Relaxed surfaces of Ir (Fm-3m)

Miller indices refer to the conventional cell with roughly a = 3.8 Å. A slab's termination, or an adsorbate's site, needn't be the most stable one. Unless it was free, the lattice is the bulk crystal's, which may come from another functional.

A (111) slab (Ir4), relaxed in r2SCAN:
4
Lattice="2.7183 0 0 -1.3592 2.3542 0 0 0 20.9785" pbc="T T F"
Ir 0 0 7.217
Ir 0 1.569 9.392
Ir 1.359 0.785 11.586
Ir 0 0 13.761

A (111) slab with H2O added as an adsorbate (H2Ir28O), relaxed in r2SCAN with the first 14 atoms held:
31
Lattice="-1.3592 7.0625 0 -6.7958 2.3542 0 0 0 20.9785" pbc="T T F"
Ir 0 0 5.967
Ir -4.078 2.354 5.967
Ir -1.359 2.354 5.967
Ir -5.437 4.708 5.967
Ir -2.718 4.708 5.967
Ir -6.796 7.062 5.967
Ir -4.078 7.062 5.967
Ir -2.718 1.569 8.142
Ir -6.796 3.924 8.142
Ir -4.078 3.924 8.142
Ir -1.359 3.924 8.142
Ir -5.437 6.278 8.142
Ir -2.718 6.278 8.142
Ir -6.796 8.632 8.142
Ir -1.356 0.782 10.346
Ir -5.445 3.136 10.349
Ir -2.72 3.138 10.316
Ir -6.797 5.491 10.328
Ir -4.076 5.494 10.33
Ir -1.359 5.499 10.346
Ir -5.439 7.849 10.328
Ir -6.789 2.356 12.543
Ir -4.059 2.351 12.502
Ir -1.364 2.373 12.505
Ir -5.432 4.722 12.504
Ir -2.73 4.695 12.504
Ir -6.787 7.053 12.504
Ir -4.092 7.06 12.504
O -1.442 7.055 14.855
H -0.726 0.702 15.002
H -1.935 6.232 14.999

A (111) slab with NH3 added as an adsorbate (H3Ir28N), relaxed in r2SCAN with the first 14 atoms held:
32
Lattice="-1.3592 7.0625 0 -6.7958 2.3542 0 0 0 20.9785" pbc="T T F"
Ir 0 0 5.967
Ir -4.078 2.354 5.967
Ir -1.359 2.354 5.967
Ir -5.437 4.708 5.967
Ir -2.718 4.708 5.967
Ir -6.796 7.062 5.967
Ir -4.078 7.062 5.967
Ir -2.718 1.569 8.142
Ir -6.796 3.924 8.142
Ir -4.078 3.924 8.142
Ir -1.359 3.924 8.142
Ir -5.437 6.278 8.142
Ir -2.718 6.278 8.142
Ir -6.796 8.632 8.142
Ir -5.437 3.139 10.32
Ir -2.719 3.136 10.327
Ir -6.793 5.494 10.327
Ir -1.362 5.496 10.327
Ir -1.367 0.78 10.351
Ir -4.078 5.503 10.351
Ir -5.429 7.843 10.352
Ir -6.773 2.347 12.503
Ir -4.084 2.379 12.503
Ir -1.354 2.373 12.503
Ir -5.455 4.692 12.504
Ir -2.705 4.695 12.503
Ir -6.815 7.058 12.503
Ir -4.078 7.063 12.577
N -4.077 7.069 14.724
H -4.037 6.112 15.057
H -4.927 7.514 15.057
H -3.267 7.584 15.054
